Relaxed structures: Sc3Rh2In4

In Sc3Rh2In4, one In atom in 12 (12-fold site) was replaced by Al, Ga or Cd. All runs used one cell of 27 atoms, in which the atoms and the lattice relaxed.

Sc3Rh2In4 (P-6), relaxed in r2SCAN (our DFT code):
{"group": "P-6", "cell": {"a": 7.779, "c": 3.436}, "sites": [["In", "1f", "2/3", "1/3", 0.5], ["In", "3k", 0.2707, 0.268, 0.5], ["Rh", "1a", 0, 0, 0], ["Rh", "1d", "1/3", "2/3", 0.5], ["Sc", "3j", 0.0401, 0.4095, 0]]}

Sc3Rh2In4 (P-6), relaxed in PBEsol (our DFT code):
{"group": "P-6", "cell": {"a": 7.735, "c": 3.384}, "sites": [["In", "1f", "2/3", "1/3", 0.5], ["In", "3k", 0.2728, 0.0027, 0.5], ["Rh", "1a", 0, 0, 0], ["Rh", "1d", "1/3", "2/3", 0.5], ["Sc", "3j", 0.039, 0.6313, 0]]}

Sc3Rh2In4 (P-6), relaxed in N12 (VASP):
{"group": "P-6", "cell": {"a": 7.76, "c": 3.368}, "sites": [["In", "1f", "2/3", "1/3", 0.5], ["In", "3k", 0.2728, 0.0023, 0.5], ["Rh", "1a", 0, 0, 0], ["Rh", "1d", "1/3", "2/3", 0.5], ["Sc", "3j", 0.0371, 0.6306, 0]]}

Sc3Rh2In4 (P-6), relaxed in HSE06 (our DFT code):
{"group": "P-6", "cell": {"a": 7.791, "c": 3.422}, "sites": [["In", "1f", "2/3", "1/3", 0.5], ["In", "3k", 0.2702, 0.0033, 0.5], ["Rh", "1a", 0, 0, 0], ["Rh", "1d", "1/3", "2/3", 0.5], ["Sc", "3j", 0.0421, 0.6319, 0]]}

Al substituting for In (12-fold site) in Sc3Rh2In4 (P-6), 1 in 12, relaxed in r2SCAN (our DFT code):
27
Lattice="7.7208 0.0084 0 -3.8532 6.7112 0 0 0 10.3076" pbc="T T T"
Sc 1.306 2.796 0.023
Sc -2.158 4.24 0.016
Sc 0.896 6.453 0.017
Rh 3.812 6.615 0.142
In 2.13 0.036 1.718
In -1.058 1.847 1.718
In 3.84 2.321 1.718
Rh 0.096 4.503 1.718
Al 2.82 4.941 1.718
Rh 3.812 6.615 3.294
Sc 1.306 2.796 3.413
Sc -2.158 4.24 3.42
Sc 0.896 6.453 3.419
In 2.036 0.02 5.107
In 6.7 1.772 5.1
Rh -0.007 4.477 5.141
In 3.869 2.229 5.153
In 2.848 4.901 5.153
Rh 7.717 0.01 6.872
Sc 1.273 2.757 6.872
Sc -2.102 4.214 6.872
Sc 0.826 6.439 6.872
In 2.036 0.02 8.636
In 6.7 1.772 8.643
In 3.869 2.229 8.59
Rh -0.007 4.477 8.602
In 2.848 4.901 8.59

Al substituting for In (12-fold site) in Sc3Rh2In4 (P-6), 1 in 12, relaxed in PBEsol (our DFT code):
27
Lattice="7.68 0.0076 0 -3.8334 6.6731 0 0 0 10.1573" pbc="T T T"
Sc 1.296 2.76 0.022
Sc -2.151 4.219 0.015
Sc 0.895 6.425 0.015
Rh 3.797 6.587 0.136
In 2.135 0.035 1.693
In 6.617 1.855 1.693
In 3.819 2.308 1.693
Rh 0.092 4.475 1.693
Al 2.796 4.901 1.693
Rh 3.797 6.587 3.249
Sc 1.296 2.76 3.363
Sc -2.151 4.219 3.371
Sc 0.895 6.425 3.371
In 2.041 0.02 5.037
In 6.656 1.774 5.031
In 3.848 2.217 5.076
Rh -0.006 4.451 5.065
In 2.825 4.859 5.071
Sc 1.269 2.734 6.772
Sc -2.101 4.194 6.772
Sc 0.832 6.407 6.772
Rh 3.84 6.675 6.772
In 2.041 0.02 8.506
In 6.656 1.774 8.512
In 3.848 2.217 8.467
Rh -0.006 4.451 8.478
In 2.825 4.859 8.472

Al substituting for In (12-fold site) in Sc3Rh2In4 (P-6), 1 in 12, relaxed in N12 (VASP):
27
Lattice="7.7054 0.0099 0 -3.8442 6.6914 0 0 0 10.106" pbc="T T T"
Sc 1.308 2.765 0.023
Sc -2.171 4.227 0.015
Sc 0.903 6.453 0.017
Rh 3.812 6.609 0.126
In 2.138 0.036 1.684
In -1.063 1.853 1.684
In 3.832 2.314 1.684
Rh 0.083 4.488 1.684
Al 2.81 4.913 1.684
Rh 3.812 6.609 3.243
Sc 1.308 2.765 3.346
Sc -2.171 4.227 3.353
Sc 0.903 6.453 3.352
In 2.053 0.018 5.013
In 6.679 1.786 5.01
In 3.862 2.225 5.05
Rh -0.003 4.464 5.038
In 2.831 4.871 5.047
Sc 1.283 2.733 6.737
Sc -2.118 4.202 6.737
Sc 0.842 6.442 6.737
Rh 3.858 6.692 6.737
In 3.862 2.225 8.425
Rh -0.003 4.464 8.436
In 2.831 4.871 8.427
In 2.053 0.018 8.462
In 6.679 1.786 8.465

Al substituting for In (12-fold site) in Sc3Rh2In4 (P-6), 1 in 12, relaxed in HSE06 (our DFT code):
27
Lattice="7.7435 0.0082 0 -3.8646 6.7304 0 0 0 10.2401" pbc="T T T"
Sc 1.296 2.812 0.024
Sc -2.155 4.262 0.016
Sc 0.904 6.454 0.017
Rh 3.824 6.634 0.137
In 2.129 0.042 1.707
In 6.68 1.849 1.707
In 3.851 2.326 1.707
Rh 0.087 4.514 1.707
Al 2.842 4.967 1.707
Rh 3.824 6.634 3.276
Sc 1.296 2.812 3.389
Sc -2.155 4.262 3.398
Sc 0.904 6.454 3.396
In 2.04 0.024 5.079
In 6.716 1.772 5.072
In 3.879 2.235 5.104
Rh -0.007 4.489 5.11
In 2.862 4.914 5.125
Rh 7.741 0.009 6.827
Sc 1.264 2.769 6.827
Sc -2.1 4.233 6.827
Sc 0.832 6.446 6.827
In 3.879 2.235 8.55
Rh -0.007 4.489 8.544
In 2.862 4.914 8.528
In 2.04 0.024 8.575
In 6.716 1.772 8.581

Ga substituting for In (12-fold site) in Sc3Rh2In4 (P-6), 1 in 12, relaxed in r2SCAN (our DFT code):
27
Lattice="7.7106 0.022 0 -3.8363 6.6993 0 0 0 10.3171" pbc="T T T"
Sc 1.32 2.813 0.024
Sc -2.165 4.241 0.021
Sc 0.925 6.438 0.025
Rh 3.814 6.602 0.146
In 2.127 0.054 1.72
In -1.04 1.849 1.72
In 3.846 2.315 1.72
Rh 0.058 4.496 1.72
Ga 2.785 4.898 1.72
Rh 3.814 6.602 3.293
Sc 1.32 2.813 3.415
Sc -2.165 4.241 3.418
Sc 0.925 6.438 3.414
In 2.033 0.029 5.1
In -1.006 1.761 5.094
Rh 0.003 4.476 5.139
In 3.873 2.232 5.154
In 2.857 4.906 5.182
Rh 0.008 0.013 6.878
Sc 1.276 2.756 6.878
Sc -2.084 4.207 6.878
Sc 0.826 6.444 6.878
In 3.873 2.232 8.602
Rh 0.003 4.476 8.617
In 2.857 4.906 8.575
In 2.033 0.029 8.656
In -1.006 1.761 8.662

Ga substituting for In (12-fold site) in Sc3Rh2In4 (P-6), 1 in 12, relaxed in PBEsol (our DFT code):
27
Lattice="7.6699 0.0198 0 -3.8177 6.6609 0 0 0 10.1666" pbc="T T T"
Sc 1.311 2.779 0.025
Sc -2.161 4.22 0.021
Sc 0.923 6.409 0.024
Rh 3.797 6.571 0.141
In 2.131 0.053 1.694
In -1.046 1.85 1.694
In 3.824 2.304 1.694
Rh 0.058 4.469 1.694
Ga 2.763 4.859 1.694
Rh 3.797 6.571 3.248
Sc 1.311 2.779 3.364
Sc -2.161 4.22 3.368
Sc 0.923 6.409 3.365
In 2.037 0.029 5.03
In -1.01 1.764 5.024
In 3.852 2.218 5.077
Rh 0.002 4.45 5.062
In 2.832 4.862 5.098
Rh 0.004 0.005 6.778
Sc 1.271 2.732 6.778
Sc -2.084 4.187 6.778
Sc 0.831 6.41 6.778
In 2.037 0.029 8.526
In -1.01 1.764 8.531
In 3.852 2.218 8.478
Rh 0.002 4.45 8.493
In 2.832 4.862 8.458

Ga substituting for In (12-fold site) in Sc3Rh2In4 (P-6), 1 in 12, relaxed in N12 (VASP):
27
Lattice="7.6974 0.0188 0 -3.8324 6.6835 0 0 0 10.1044" pbc="T T T"
Sc 1.321 2.78 0.025
Sc -2.184 4.231 0.023
Sc 0.929 6.44 0.026
Rh 3.815 6.603 0.128
In 2.138 0.049 1.684
In -1.051 1.856 1.684
In 3.837 2.309 1.684
Rh 0.054 4.483 1.684
Ga 2.776 4.874 1.684
Rh 3.815 6.603 3.24
Sc 1.321 2.78 3.343
Sc -2.184 4.231 3.346
Sc 0.929 6.44 3.342
In 2.052 0.024 5.004
In -1.016 1.776 5
In 3.864 2.226 5.045
Rh 0.003 4.464 5.031
In 2.836 4.873 5.061
Sc 1.284 2.731 6.736
Sc -2.105 4.197 6.736
Sc 0.843 6.445 6.736
Rh -3.83 6.681 6.736
In 3.864 2.226 8.428
Rh 0.003 4.464 8.442
In 2.836 4.873 8.411
In 2.052 0.024 8.468
In -1.016 1.776 8.472

Ga substituting for In (12-fold site) in Sc3Rh2In4 (P-6), 1 in 12, relaxed in HSE06 (our DFT code):
27
Lattice="7.7318 0.0203 0 -3.8483 6.7181 0 0 0 10.2561" pbc="T T T"
Sc 1.308 2.822 0.024
Sc -2.162 4.263 0.021
Sc 0.93 6.441 0.024
Rh 3.828 6.627 0.138
In 2.126 0.057 1.709
In -1.048 1.844 1.709
In 3.855 2.319 1.709
Rh 0.054 4.506 1.709
Ga 2.808 4.922 1.709
Rh 3.828 6.627 3.281
Sc 1.308 2.822 3.395
Sc -2.162 4.263 3.398
Sc 0.93 6.441 3.394
In 2.037 0.032 5.078
In 6.717 1.781 5.072
In 3.881 2.238 5.112
Rh 0.002 4.487 5.11
In 2.87 4.918 5.149
Rh 0.006 0.009 6.837
Sc 1.266 2.77 6.837
Sc -2.084 4.226 6.837
Sc 0.832 6.447 6.837
In 2.87 4.918 8.525
In 2.037 0.032 8.597
In 6.717 1.781 8.603
In 3.881 2.238 8.563
Rh 0.002 4.487 8.565

Cd substituting for In (12-fold site) in Sc3Rh2In4 (P-6), 1 in 12, relaxed in r2SCAN (our DFT code):
27
Lattice="7.8139 0.0019 0 -3.9053 6.7761 0 0 0 10.171" pbc="T T T"
Sc 1.272 2.778 0.01
Sc -2.154 4.292 0.003
Sc 0.886 6.486 0.021
In 2.101 0.029 1.695
In 6.728 1.8 1.695
In 3.901 2.266 1.695
Rh -0.036 4.503 1.695
Cd 2.865 4.899 1.695
Rh 0.008 0.019 3.418
Sc 1.272 2.778 3.381
Sc -2.154 4.292 3.388
Sc 0.886 6.486 3.369
In 2.13 0.026 5.09
In 6.733 1.836 5.094
In 3.908 2.26 5.076
Rh 0.006 4.521 5.088
In 2.875 4.923 5.077
Sc 1.281 2.768 6.781
Sc -2.156 4.291 6.781
Sc 0.893 6.498 6.781
Rh 3.907 6.775 6.781
In 2.13 0.026 8.471
In 6.733 1.836 8.468
In 3.908 2.26 8.486
Rh 0.006 4.521 8.473
In 2.875 4.923 8.484
Rh 0.008 0.019 10.144

Cd substituting for In (12-fold site) in Sc3Rh2In4 (P-6), 1 in 12, relaxed in PBEsol (our DFT code):
27
Lattice="7.7616 0.0038 0 -3.8775 6.7307 0 0 0 10.0338" pbc="T T T"
Sc 1.269 2.75 0.009
Sc -2.153 4.267 0.004
Sc 0.893 6.452 0.02
In 2.106 0.031 1.672
In 6.677 1.809 1.672
In 3.875 2.255 1.672
Rh -0.033 4.476 1.672
Cd 2.839 4.854 1.672
Sc 1.269 2.75 3.335
Sc -2.153 4.267 3.341
Sc 0.893 6.452 3.324
Rh 0.006 0.015 3.365
In 2.128 0.027 5.02
In 6.683 1.837 5.023
In 3.883 2.244 5.01
Rh 0.006 4.492 5.019
In 2.85 4.879 5.008
Sc 1.276 2.738 6.689
Sc -2.15 4.264 6.689
Sc 0.895 6.464 6.689
Rh 3.882 6.731 6.689
In 2.128 0.027 8.358
In 6.683 1.837 8.356
In 3.883 2.244 8.368
Rh 0.006 4.492 8.36
In 2.85 4.879 8.37
Rh 0.006 0.015 10.013

Cd substituting for In (12-fold site) in Sc3Rh2In4 (P-6), 1 in 12, relaxed in N12 (VASP):
27
Lattice="7.789 0.0035 0 -3.8915 6.7542 0 0 0 9.9874" pbc="T T T"
Sc 1.28 2.747 0.007
Sc -2.169 4.277 0.002
Sc 0.896 6.488 0.017
In 2.115 0.026 1.665
In 6.702 1.82 1.665
In 3.889 2.257 1.665
Rh -0.034 4.491 1.665
Cd 2.85 4.87 1.665
Sc 1.28 2.747 3.322
Sc -2.169 4.277 3.327
Sc 0.896 6.488 3.312
Rh 0.007 0.019 3.351
In 2.138 0.024 4.998
In 6.706 1.847 5.001
In 3.895 2.253 4.986
Rh 0.006 4.507 4.997
In 2.856 4.897 4.984
Sc 1.29 2.738 6.658
Sc -2.173 4.276 6.658
Sc 0.902 6.501 6.658
Rh 3.895 6.754 6.658
In 2.138 0.024 8.318
In 6.706 1.847 8.316
In 3.895 2.253 8.331
Rh 0.006 4.507 8.32
In 2.856 4.897 8.332
Rh 0.007 0.019 9.965

Cd substituting for In (12-fold site) in Sc3Rh2In4 (P-6), 1 in 12, relaxed in HSE06 (our DFT code):
27
Lattice="7.8646 0.0037 0 -3.9291 6.8214 0 0 0 10.0029" pbc="T T T"
Sc 1.263 2.793 0.01
Sc -2.165 4.339 0.002
Sc 0.909 6.518 0.021
In 2.116 0.038 1.667
In 6.762 1.813 1.667
In 3.929 2.274 1.667
Rh -0.036 4.535 1.667
Cd 2.895 4.914 1.667
Sc 1.263 2.793 3.325
Sc -2.165 4.339 3.332
Sc 0.909 6.518 3.313
Rh 0.006 0.019 3.373
In 2.154 0.038 5.005
In 6.762 1.855 5.009
In 3.934 2.278 4.996
Rh 0.008 4.553 5.006
In 2.901 4.944 4.998
Rh 7.863 0.004 6.669
Sc 1.27 2.774 6.669
Sc -2.169 4.343 6.669
Sc 0.918 6.534 6.669
In 2.154 0.038 8.332
In 6.762 1.855 8.328
In 3.934 2.278 8.341
Rh 0.008 4.553 8.331
In 2.901 4.944 8.339
Rh 0.006 0.019 9.965
